Relaxed structures: amorphous Si oxynitride with 23% N

A learned potential made each cell by melting and quenching, and set its density. DFT then relaxed only the atoms.

A cell of the glass (N12O40Si29), relaxed in r2SCAN:
81
Lattice="10.2977 0 0 0 10.2977 0 0 0 10.2977" pbc="T T T"
O 1.774 8.143 0.047
N 3.996 2.244 0.085
N 9.792 0.099 0.286
Si 7.363 3.682 0.435
O 6.094 8.211 0.404
Si 4.308 3.869 0.532
O 8.919 7.801 0.493
Si 9.659 1.773 0.723
Si 3.965 0.692 0.78
O 8.353 4.92 0.81
O 5.872 3.949 1.013
N 7.974 2.162 1.109
Si 8.826 6.367 1.343
O 5.466 0.581 1.447
O 0.154 6.18 1.439
Si 1.196 7.464 1.427
Si 9.307 9.17 1.356
O 2.679 0.304 1.674
O 0.579 2.165 1.751
O 3.49 4.535 1.783
Si 6.655 8.283 1.937
Si 7.011 0.903 1.952
N 7.761 9.643 1.98
O 2.462 6.813 2.124
N 0.382 8.651 2.447
Si 1.789 1.377 2.517
N 7.594 6.902 2.51
O 5.354 8.468 2.908
Si 2.96 5.539 2.983
O 2.985 2.331 3.053
O 6.921 1.334 3.507
O 1.169 0.548 3.743
O 4.141 6.305 3.821
O 9.134 5.387 3.885
Si 1.261 9.229 3.905
Si 4.268 7.917 4.004
O 2.823 8.69 3.96
Si 7.716 6.247 4.103
N 1.798 4.989 4.184
Si 3.688 2.31 4.508
O 6.698 5.073 4.555
O 4.541 3.687 4.676
O 4.67 1.071 4.794
Si 0.171 5.249 4.787
Si 6.314 1.18 4.991
O 5.007 8.13 5.439
O 0.712 9.055 5.441
O 2.443 2.474 5.516
Si 5.911 4.04 5.499
N 7.71 7.409 5.45
O 6.67 2.608 5.697
Si 1.96 4.004 5.69
O 10.261 6.487 5.812
O 0.333 3.998 5.851
N 6.804 10.194 5.991
Si 6.455 8.474 6.084
Si 8.929 6.944 6.621
O 2.816 4.722 6.884
N 5.588 4.632 7.092
Si 0.626 9.039 7.067
O 8.234 5.703 7.446
O 9.59 8.157 7.488
O 3.806 2.55 7.747
Si 6.78 10.296 7.731
O 0.359 0.2 7.76
Si 4.049 4.178 7.811
O 2.02 8.585 7.776
N 6.401 8.603 7.857
Si 6.899 5.071 8.166
O 8.16 0.451 8.391
O 5.703 1.016 8.358
Si 4.212 1.441 8.841
Si 9.651 0.662 8.928
O 7.27 3.779 9.096
O 6.332 6.216 9.148
O 4.104 7.661 9.09
Si 5.729 7.711 9.193
Si 2.838 8.683 9.196
O 4.033 4.627 9.383
O 9.915 2.218 9.451
N 3.544 10.257 9.514

A cell of the glass (N12O40Si29), relaxed in r2SCAN:
81
Lattice="10.2977 0 0 0 10.2977 0 0 0 10.2977" pbc="T T T"
Si 3.277 4.815 0.029
Si 2.273 0.25 0.083
Si 4.593 2.045 0.145
O 8.903 2.443 0.328
N 7.091 4.231 0.486
O 1.794 4.681 0.688
O 1.736 9.123 0.662
N 3.542 0.967 1.025
O 0.235 6.899 0.988
O 6.171 7.022 0.959
Si 6.761 8.563 1.031
Si 0.34 5.28 1.113
O 9.296 0.045 1.164
Si 6.013 5.436 1.298
O 5.659 2.261 1.392
N 4.256 5.158 1.407
Si 1.173 7.994 1.71
O 5.761 9.73 1.658
Si 6.827 3.246 2.035
O 7.975 8.378 2.084
Si 4.466 0.293 2.349
N 2.421 7.096 2.375
Si 9.077 9.471 2.514
O 0.025 4.69 2.635
O 6.408 4.686 2.736
Si 3.338 5.699 2.827
N 0.253 8.745 3.009
O 3.629 9.391 3.007
O 7.511 2.344 3.246
Si 3.206 7.986 3.588
O 8.485 0.018 3.749
O 4.477 1.307 3.696
O 2.366 4.668 3.699
Si 0.816 4.175 3.999
N 4.253 6.691 3.954
O 0.866 2.553 4.21
Si 7.79 1.27 4.52
Si 0.743 8.866 4.677
O 2.23 8.258 4.845
O 0.895 0.124 5.046
O 5.401 3.339 5.018
Si 4.952 1.783 5.216
O 5.726 8.376 5.345
N 6.363 0.783 5.412
Si 0.355 1.577 5.417
O 0.047 4.59 5.424
Si 4.958 6.945 5.475
N 8.948 1.635 5.744
O 6.09 5.87 5.734
O 7.806 4.125 5.801
O 10.135 8.086 5.781
Si 6.232 4.317 6.016
Si 6.175 9.603 6.297
Si 9.144 4.538 6.607
O 3.912 6.919 6.735
N 4.069 1.89 6.827
O 0.658 1.915 7.003
O 2.992 4.496 7.185
O 9.144 6.043 7.177
Si 10.17 7.301 7.212
O 7.487 9.264 7.172
O 4.905 9.7 7.301
Si 9.338 1.85 7.472
O 5.618 4.018 7.5
O 1.371 6.724 7.512
Si 2.859 6.08 7.632
Si 4.102 3.421 7.748
Si 4.203 0.632 8.033
N 8.942 3.452 8.062
O 9.575 8.276 8.376
Si 8.333 9.331 8.556
N 9.032 0.626 8.699
O 2.875 0.144 8.848
O 5.234 1.202 9.193
O 3.271 6.022 9.216
N 3.874 3.365 9.531
Si 8.517 3.811 9.804
O 7.365 8.965 9.842
O 9.622 4.89 10.238
Si 9.66 1.061 10.272
O 0.974 1.233 10.263

A cell of the glass (N12O40Si29), relaxed in r2SCAN:
81
Lattice="10.2977 0 0 0 10.2977 0 0 0 10.2977" pbc="T T T"
Si 9.061 7.166 0.075
Si 2.619 3.993 0.291
O 8.4 5.675 0.264
O 1.143 3.323 0.354
Si 10.135 2.402 0.522
O 1.698 9.263 0.718
O 6.357 4.123 1.005
Si 5.007 7.165 1.259
Si 3.489 1.556 1.508
O 9.441 7.997 1.461
Si 6.42 0.427 1.601
N 3.598 3.325 1.607
O 5.038 1.188 1.776
O 6.561 7.36 1.793
O 7.646 1.408 1.884
O 10.021 2.213 2.142
Si 5.102 4.165 2.108
N 4.549 5.792 2.24
N 3.767 8.101 2.227
Si 2.43 9.186 2.17
N 2.726 0.496 2.75
O 6.618 9.595 2.78
Si 8.852 1.451 2.946
Si 9.623 8.617 2.942
O 9.39 10.204 3.2
Si 6.819 8.031 3.254
O 1.121 8.474 3.266
N 5.761 3.648 3.632
Si 4.147 6.937 3.561
N 8.439 7.722 3.927
O 8.155 4.995 4.05
O 8.258 2.346 4.196
O 5.62 7.438 4.201
O 0.31 6.353 4.292
Si 7.283 3.667 4.424
Si 2.949 0.91 4.472
O 4.462 1.547 4.696
Si 9.03 6.217 4.687
Si 1.452 7.433 4.723
O 1.811 1.987 4.867
N 3.028 6.82 4.856
Si 4.803 3.142 5.003
N 3.529 3.938 5.57
O 2.758 10.033 5.553
Si 2.205 3.08 6.037
O 1.073 8.288 6.044
N 6.49 3.646 6.09
O 0.868 3.999 6.111
O 9.126 5.742 6.267
Si 3.396 6.672 6.823
Si 2.324 9.141 6.888
Si 9.924 4.466 6.981
O 8.938 3.179 7.083
O 4.601 5.608 7.191
N 3.589 8.202 7.334
O 2.442 2.191 7.459
Si 7.401 2.932 7.483
Si 6.103 5.189 7.49
O 2.053 6.071 7.608
O 6.766 6.65 7.779
O 7.257 1.395 7.963
O 6.18 9.234 8.133
O 1.644 9.883 8.261
O 4.805 1.29 8.378
O 0.075 4.814 8.494
N 6.867 4.129 8.624
Si 6.153 0.441 8.714
Si 3.417 2.045 8.752
Si 6.489 7.829 8.879
Si 1.178 5.931 8.967
O 3.548 3.572 9.297
O 0.177 7.096 9.552
O 7.928 8.034 9.62
Si 1.559 0.109 9.815
O 5.281 7.347 9.951
O 0.164 0.968 10.078
N 2.881 1.162 10.184
Si 7.599 4.28 10.24
O 2.182 5.534 10.223
O 6.454 0.145 10.296
O 8.745 3.101 10.291

A cell of the glass (N12O40Si29), relaxed in r2SCAN:
81
Lattice="10.2977 0 0 0 10.2977 0 0 0 10.2977" pbc="T T T"
Si 5.542 1.241 0.042
N 6.433 2.793 0.025
O 1.306 3.137 0.319
N 9.839 8.411 0.313
O 8.547 4.388 0.517
Si 7.822 5.829 0.49
Si 1.231 8.58 0.6
O 8.762 1.788 1.028
O 3.967 3.809 0.962
N 6.178 5.542 0.955
Si 5.596 3.877 1.119
Si 3.095 0.608 1.25
O 1.734 7.226 1.314
N 1.538 10.045 1.372
O 6.124 0.523 1.454
Si 2.461 3.364 1.484
O 8.212 6.856 1.697
Si 9.05 8.229 1.852
O 4.004 6.463 2.099
O 5.938 8.245 2.141
O 8.29 9.634 2.057
O 3.877 9.758 2.129
Si 5.588 6.654 2.187
N 2.452 1.878 2.337
O 1.979 4.731 2.281
Si 8.615 0.916 2.361
Si 2.464 6.276 2.448
Si 5.432 9.759 2.486
O 5.903 3.281 2.633
Si 1.319 0.672 2.89
O 9.908 7.953 3.206
N 10.025 0.923 3.378
O 6.048 6.165 3.647
N 7.717 1.439 3.739
Si 6.774 2.841 3.935
O 2.254 6.74 3.991
O 5.504 10.222 4.058
O 1.977 0.036 4.254
O 7.706 4.178 4.254
Si 7.108 5.633 4.718
Si 8.959 0.742 4.788
Si 9.413 7.89 4.77
O 8.2 6.81 4.976
O 8.952 9.418 5.155
N 5.801 2.452 5.341
Si 5.332 0.743 5.461
O 1.565 2.277 5.631
Si 1.859 6.671 5.562
O 0.351 7.29 5.641
Si 2.235 0.779 5.655
O 3.799 0.815 5.982
O 6.201 5.216 6.01
N 2.099 5.084 6.211
O 8.934 1.475 6.255
Si 1.159 3.641 6.453
O 9.843 3.827 6.468
Si 5.869 3.71 6.569
O 2.762 7.657 6.562
O 6.088 10.087 6.578
O 1.529 10.131 6.78
Si 8.789 2.812 7.238
O 7.247 3.311 7.386
O 4.483 3.95 7.433
Si 3.017 4.671 7.686
N 1.777 3.467 8.068
Si 3.29 7.689 8.096
O 9.939 8.85 8.115
Si 6.066 9.485 8.093
Si 0.967 9.795 8.226
O 4.691 8.498 8.266
O 3.257 6.104 8.539
O 7.431 8.697 8.536
N 9.328 2.696 8.882
O 0.942 0.887 9.037
O 6.155 0.454 9.059
O 2.028 8.642 9.107
Si 0.812 2.552 9.197
Si 8.851 8.152 9.154
O 8.352 6.593 9.421
N 3.894 1.182 10.252
Si 8.201 2.89 10.254

A cell of the glass (N12O40Si29), relaxed in r2SCAN:
81
Lattice="10.2977 0 0 0 10.2977 0 0 0 10.2977" pbc="T T T"
Si 6.091 3.994 0.08
O 5.77 8.078 0.234
Si 4.927 6.726 0.391
O 6.245 0.59 0.793
N 0.097 3.75 0.782
N 3.302 6.543 0.969
Si 9.759 5.344 1.104
O 5.858 5.493 1.142
Si 6.271 9.291 1.192
Si 1.377 0.326 1.466
O 7.836 9.053 1.541
N 6.582 3.26 1.609
O 1.728 1.853 1.827
O 0.647 6.253 1.765
O 10.154 0.079 1.998
O 8.373 5.354 1.956
Si 6.292 1.571 2.124
Si 1.097 3.283 2.071
O 2.672 9.899 2.137
Si 2.205 5.941 2.225
O 2.331 4.312 2.275
Si 6.897 4.818 2.348
O 5.207 9.112 2.389
Si 8.693 9.973 2.585
O 4.82 1.299 2.845
Si 4.065 10.104 2.994
N 7.622 0.989 3.136
O 0.084 3.361 3.368
O 6.575 5.286 3.827
O 2.345 6.394 3.769
O 9.049 8.949 3.788
Si 9.426 4.115 4.41
O 3.763 9.588 4.473
O 5.398 7.53 4.641
Si 7.796 1.517 4.823
O 8.192 3.138 4.774
N 9.56 5.659 4.751
O 4.302 5.155 4.894
Si 5.669 5.998 5.017
Si 2.892 5.891 5.238
Si 9.463 9.35 5.285
N 9.094 0.733 5.536
Si 4.406 8.52 5.575
O 0.77 9.752 5.569
O 6.51 1.19 5.735
O 1.129 2.322 5.842
O 2.143 4.701 6.12
N 3.197 7.338 6.136
Si 0.352 0.94 6.205
Si 9.502 6.554 6.153
N 8.783 8.171 6.318
O 6.186 5.978 6.579
O 0.709 6.97 6.595
N 5.11 9.255 6.821
Si 1.75 3.364 6.955
Si 6.058 0.237 7.062
O 8.818 5.573 7.258
Si 1.981 7.682 7.276
O 4.986 3.959 7.37
O 0.39 0.931 7.83
O 2.925 2.605 7.802
Si 8.348 8.698 7.927
O 1.898 9.187 7.857
O 7.434 10.03 7.875
O 5.35 1.376 8.034
O 0.527 3.676 8.016
Si 5.652 5.299 7.961
Si 4.492 2.689 8.229
Si 8.308 5.865 8.748
O 2.039 6.914 8.709
O 7.737 7.399 8.731
Si 0.751 9.922 8.725
O 9.691 9.046 8.819
N 6.941 4.805 9.089
N 4.587 6.042 9.136
Si 0.538 4.323 9.494
Si 2.93 5.998 9.622
O 2.146 4.603 9.692
N 9.664 5.621 9.721
O 4.833 3.171 9.805
O 1.331 0.032 10.176

A cell of the glass (N12O40Si29), relaxed in r2SCAN:
81
Lattice="10.2977 0 0 0 10.2977 0 0 0 10.2977" pbc="T T T"
O 7.889 0.219 0.175
O 1.963 7.417 0.357
N 9.699 6.575 0.583
Si 8.913 4.995 0.75
Si 2.067 8.967 0.869
O 2.047 4.014 1.114
Si 4.409 2.085 1.331
O 5.553 3.195 1.26
O 0.797 1.589 1.572
O 9.859 3.961 1.623
O 7.494 5.105 1.561
N 0.537 9.18 1.766
Si 7.939 10.131 1.795
O 3.346 8.951 1.91
Si 0.956 3.173 1.952
Si 9.759 7.739 1.969
Si 6.48 4.061 2.289
N 8.22 8.453 2.268
N 3.673 1.429 2.548
O 6.471 10.092 2.559
Si 0.328 0.416 2.65
N 8.937 0.791 2.865
O 7.327 2.945 3.041
O 5.48 4.886 3.248
O 0.044 6.794 3.173
O 2.754 6.833 3.338
Si 3.743 8.145 3.295
O 1.719 3.094 3.385
N 5.453 7.644 3.416
Si 6.842 8.676 3.371
Si 2.649 1.766 3.771
Si 8.344 2.072 3.91
N 1.291 0.641 4.101
Si 1.346 6.537 4.122
Si 5.731 6.125 4.254
O 9.586 3.029 4.365
O 1.349 5.038 4.709
O 3.367 8.986 4.671
O 7.257 5.896 4.841
O 7.384 8.893 4.909
O 7.404 1.698 5.236
O 3.505 1.982 5.151
Si 0.354 3.875 5.304
O 1.23 7.614 5.323
O 4.677 6.134 5.479
Si 0.816 0.88 5.765
O 9.536 0.767 5.937
Si 2.35 8.617 5.924
O 9.629 4.959 6.025
N 1.231 2.603 6.207
Si 8.198 5.682 6.189
Si 7.338 8.522 6.516
Si 8.084 1.099 6.579
Si 2.953 2.51 6.579
O 8.287 7.203 6.79
N 1.464 9.862 6.77
Si 4.653 7.011 6.853
O 5.814 8.112 6.854
O 3.24 7.783 7.017
O 3.786 3.814 7.068
O 7.48 4.629 7.182
N 7.674 9.936 7.439
O 3.266 1.358 7.707
O 4.953 5.974 8.042
N 8.096 1.997 8.09
Si 4.651 4.416 8.321
Si 7.561 3.612 8.449
Si 0.946 9.482 8.428
O 0.56 7.892 8.604
O 9.932 0.054 8.839
O 5.958 3.582 8.783
Si 8.352 0.421 8.891
O 1.156 5.279 9.23
Si 2.788 1.24 9.257
O 1.782 2.567 9.33
O 8.493 4.275 9.63
O 3.662 4.423 9.585
N 2.132 9.975 9.669
Si 2.119 4.093 9.81
Si 0.745 6.767 9.788
O 4.118 1.544 10.155
